Relaxed crystal structures

HfZrCu (I4mm), relaxed in r2SCAN:
{"group": "I4mm", "cell": {"a": 3.185, "c": 11.196}, "sites": [["Cu", "2a", 0, 0, 0], ["Zr", "2a", 0, 0, 0.3364], ["Hf", "2a", 0, 0, 0.6462]]}

Zr3Ni2CuSn3 (P3m1), relaxed in r2SCAN:
{"group": "P3m1", "cell": {"a": 4.343, "c": 10.642}, "sites": [["Sn", "1a", 0, 0, 0.997], ["Cu", "1a", 0, 0, 0.2511], ["Zr", "1a", 0, 0, 0.5061], ["Sn", "1c", "2/3", "1/3", 0.3376], ["Ni", "1c", "2/3", "1/3", 0.5861], ["Zr", "1c", "2/3", "1/3", 0.8341], ["Sn", "1b", "1/3", "2/3", 0.6692], ["Ni", "1b", "1/3", "2/3", 0.9174], ["Zr", "1b", "1/3", "2/3", 0.1627]]}

Hf2Zr2CuAu (P4/mmm), relaxed in r2SCAN:
{"group": "P4/mmm", "cell": {"a": 3.224, "c": 11.438}, "sites": [["Cu", "1a", 0, 0, 0], ["Hf", "2h", 0.5, 0.5, 0.1467], ["Zr", "2g", 0, 0, 0.3308], ["Au", "1d", 0.5, 0.5, 0.5]]}

Hf2Zr2CuHg (P4/mmm), relaxed in r2SCAN:
{"group": "P4/mmm", "cell": {"a": 3.18, "c": 12.082}, "sites": [["Cu", "1a", 0, 0, 0], ["Hf", "2h", 0.5, 0.5, 0.141], ["Zr", "2g", 0, 0, 0.3203], ["Hg", "1d", 0.5, 0.5, 0.5]]}

Zr3CuAu5 (I4mm), relaxed in r2SCAN:
{"group": "I4mm", "cell": {"a": 3.537, "c": 26.268}, "sites": [["Zr", "2a", 0, 0, 0], ["Cu", "2a", 0, 0, 0.5552], ["Au", "2a", 0, 0, 0.1046], ["Zr", "2a", 0, 0, 0.6627], ["Au", "2a", 0, 0, 0.2195], ["Au", "2a", 0, 0, 0.7747], ["Zr", "2a", 0, 0, 0.332], ["Au", "2a", 0, 0, 0.8886], ["Au", "2a", 0, 0, 0.4456]]}

Hf3Zr3Cu2Au (I4mm), relaxed in r2SCAN:
{"group": "I4mm", "cell": {"a": 3.206, "c": 34.157}, "sites": [["Au", "2a", 0, 0, 0], ["Zr", "2a", 0, 0, 0.557], ["Hf", "2a", 0, 0, 0.119], ["Cu", "2a", 0, 0, 0.6683], ["Hf", "2a", 0, 0, 0.218], ["Zr", "2a", 0, 0, 0.7799], ["Cu", "2a", 0, 0, 0.3333], ["Hf", "2a", 0, 0, 0.8807], ["Zr", "2a", 0, 0, 0.4426]]}

Hf2Zr2PtCu (P4/mmm), relaxed in r2SCAN:
{"group": "P4/mmm", "cell": {"a": 3.271, "c": 10.85}, "sites": [["Cu", "1a", 0, 0, 0], ["Hf", "2h", 0.5, 0.5, 0.1529], ["Zr", "2g", 0, 0, 0.342], ["Pt", "1d", 0.5, 0.5, 0.5]]}

Zr2CuSb3 (P21/m), relaxed in r2SCAN:
{"group": "P2_1/m", "cell": {"a": 7.782, "b": 4.011, "c": 8.74, "beta": 97.01}, "sites": [["Sb", "2e", 0.1857, 0.25, 0.0155], ["Cu", "2e", 0.5863, 0.25, -0.0562], ["Zr", "2e", 0.368, 0.25, 0.317], ["Zr", "2e", 0.8821, 0.25, 0.2415], ["Sb", "2e", 0.3698, 0.25, 0.675], ["Sb", "2e", 0.879, 0.25, 0.5945]]}

Hf2Zr2CuAu (Cmmm), relaxed in r2SCAN:
{"group": "Cmmm", "cell": {"a": 4.56, "b": 11.539, "c": 4.544}, "sites": [["Cu", "2a", 0, 0, 0], ["Au", "2c", 0.5, 0, 0.5], ["Hf", "4i", 0, 0.341, 0], ["Zr", "4j", 0, 0.1584, 0.5]]}

HfZrCu (C2/m), relaxed in r2SCAN:
{"group": "C2/m", "cell": {"a": 11.59, "b": 3.177, "c": 6.403, "beta": 105.73}, "sites": [["Cu", "4i", -0.0031, 0, 0.2253], ["Hf", "4i", 0.6579, 0, 0.0811], ["Zr", "4i", 0.6516, 0, 0.5752]]}

HfZrCu (Fmmm), relaxed in r2SCAN:
{"group": "Fmmm", "cell": {"a": 9.823, "b": 8.886, "c": 5.146}, "sites": [["Cu", "8f", 0.25, 0.25, 0.25], ["Hf", "8g", 0.1537, 0, 0], ["Zr", "8h", 0, 0.3385, 0]]}

HfZrCu (P4/nmm), relaxed in r2SCAN:
{"group": "P4/nmm", "origin": 1, "cell": {"a": 3.186, "c": 11.179}, "sites": [["Hf", "2c", 0, 0.5, 0.093], ["Cu", "2c", 0, 0.5, 0.7578], ["Zr", "2c", 0, 0.5, 0.4025]]}
